Relaxed structures: I41/amd Sn(100) on P21/c Pt5Se4(001)

5 cells of Sn(100) on 3 of Pt5Se4(001), with [01-1] along [100]; the film is strained by +2.9% and −4.0% in the plane and +0.4% along its normal. The learned potential PET-MAD placed the film on the substrate, for up to three pairs of terminations. DFT then relaxed up to 6 Å on each side of the interface, with the rest of the substrate held and the rest of the film rigid, and the same atoms of each slab alone.

The interface (Pt45Se36Sn40), relaxed in r2SCAN+rVV10:
121
Lattice="0 6.6025 0 -13.9094 0 0 0 0 40.32" pbc="T T F"
Pt -13.147 4.37 7.401
Pt -8.51 4.37 7.401
Pt -3.874 4.37 7.401
Se -11.751 6.333 7.403
Se -7.114 6.333 7.403
Se -2.478 6.333 7.403
Se -9.912 2.389 7.499
Se -5.275 2.389 7.499
Se -0.639 2.389 7.499
Pt -13.136 1.091 9.048
Pt -8.5 1.091 9.048
Pt -3.863 1.091 9.048
Pt -11.545 3.248 9.12
Pt -6.908 3.248 9.12
Pt -2.272 3.248 9.12
Pt -10.104 5.492 9.083
Pt -5.467 5.492 9.083
Pt -0.831 5.492 9.083
Se -11.442 0.222 10.634
Se -6.805 0.222 10.634
Se -2.169 0.222 10.634
Se -13.298 4.181 10.634
Se -8.661 4.181 10.634
Se -4.024 4.181 10.634
Pt -10.025 2.177 10.959
Pt -5.389 2.177 10.959
Pt -0.752 2.177 10.959
Pt -12.347 5.485 12.646
Pt -7.71 5.485 12.646
Pt -3.074 5.485 12.646
Se -13.733 0.87 12.956
Se -9.097 0.87 12.956
Se -4.46 0.87 12.956
Se -10.966 3.504 13.023
Se -6.33 3.504 13.023
Se -1.693 3.504 13.023
Pt -9.273 4.396 14.541
Pt -4.636 4.396 14.541
Pt 0 4.396 14.541
Pt -10.814 6.58 14.518
Pt -6.177 6.58 14.518
Pt -1.541 6.58 14.518
Pt -12.369 2.211 14.563
Pt -7.732 2.211 14.563
Pt -3.096 2.211 14.563
Se -9.449 1.319 16.125
Se -4.813 1.319 16.125
Se -0.176 1.319 16.125
Se -12.216 5.288 16.059
Se -7.58 5.288 16.059
Se -2.943 5.288 16.059
Pt -10.836 3.307 16.436
Pt -6.199 3.307 16.436
Pt -1.563 3.307 16.436
Pt -13.166 0.026 18.11
Pt -8.508 0.021 18.107
Pt -3.888 0.019 18.105
Se -11.77 2 18.441
Se -7.148 2.012 18.423
Se -2.514 2.008 18.451
Se -9.905 4.647 18.465
Se -5.253 4.621 18.465
Se -0.596 4.609 18.459
Pt -2.301 5.494 19.946
Pt -10.045 1.126 19.985
Pt -5.424 1.126 19.956
Pt -0.799 1.109 19.994
Pt -13.089 3.341 20.024
Pt -3.842 3.349 20.04
Pt -8.485 3.386 20.013
Pt -11.609 5.546 19.965
Pt -6.946 5.534 19.976
Se -3.957 6.439 21.443
Se -13.277 6.403 21.526
Se -8.58 6.477 21.508
Se -6.785 2.503 21.586
Se -11.383 2.532 21.666
Se -2.175 2.454 21.658
Pt -0.749 4.402 21.895
Pt -9.991 4.538 21.89
Pt -5.361 4.472 21.925
Sn -13.168 3.281 23.917
Sn -11.425 5.763 23.928
Sn -8.704 4.296 24.303
Sn -1.984 4.777 24.348
Sn -4.736 5.95 24.289
Sn -7.549 0.537 24.35
Sn -3.105 1.914 24.381
Sn -5.929 3.131 24.358
Sn -0.291 0.6 24.66
Sn -10.324 1.821 24.651
Sn -0.353 3.817 26.91
Sn -10.331 5.248 26.868
Sn -5.942 6.446 27.209
Sn -8.71 1.142 27.313
Sn -1.952 1.306 27.322
Sn -11.54 2.534 27.343
Sn -4.74 2.597 27.271
Sn -7.574 3.918 27.342
Sn -3.132 5.148 27.316
Sn -13.053 6.532 27.365
Sn -0.316 0.487 30.223
Sn -7.593 0.651 30.225
Sn -3.098 1.807 30.223
Sn -10.374 1.972 30.225
Sn -5.879 3.128 30.223
Sn -13.156 3.292 30.225
Sn -8.661 4.448 30.223
Sn -2.029 4.613 30.225
Sn -11.443 5.769 30.223
Sn -4.811 5.934 30.225
Sn -8.788 1.212 33.002
Sn -1.944 1.263 33.008
Sn -11.57 2.532 33.002
Sn -4.725 2.583 33.008
Sn -7.507 3.904 33.008
Sn -0.443 3.853 33.002
Sn -10.289 5.224 33.008
Sn -3.224 5.173 33.002
Sn -13.071 6.545 33.008
Sn -6.006 6.494 33.002

The strained slab of I41/amd Sn(100) alone (Sn40), relaxed in r2SCAN+rVV10:
40
Lattice="0 6.6025 0 -13.9094 0 0 0 0 21.6" pbc="T T F"
Sn -0.446 0.544 6.542
Sn -7.444 0.566 6.538
Sn -10.227 1.886 6.537
Sn -3.229 1.865 6.537
Sn -13.009 3.207 6.532
Sn -6.009 3.187 6.534
Sn -8.791 4.506 6.537
Sn -1.882 4.529 6.533
Sn -11.575 5.826 6.538
Sn -4.662 5.851 6.537
Sn -8.725 1.176 9.297
Sn -1.932 1.255 9.303
Sn -11.507 2.494 9.296
Sn -4.713 2.577 9.295
Sn -0.38 3.815 9.293
Sn -7.495 3.898 9.298
Sn -3.16 5.138 9.296
Sn -10.277 5.217 9.298
Sn -13.059 6.535 9.302
Sn -5.942 6.459 9.298
Sn -0.303 0.467 12.284
Sn -7.58 0.632 12.286
Sn -3.085 1.788 12.284
Sn -10.362 1.952 12.286
Sn -5.867 3.108 12.284
Sn -13.144 3.273 12.286
Sn -8.649 4.429 12.284
Sn -2.017 4.593 12.286
Sn -11.431 5.749 12.284
Sn -4.799 5.914 12.286
Sn -8.776 1.192 15.063
Sn -1.931 1.243 15.068
Sn -11.558 2.513 15.063
Sn -4.713 2.564 15.068
Sn -0.431 3.833 15.063
Sn -7.495 3.884 15.068
Sn -10.277 5.205 15.068
Sn -3.212 5.154 15.063
Sn -13.059 6.525 15.068
Sn -5.994 6.474 15.063
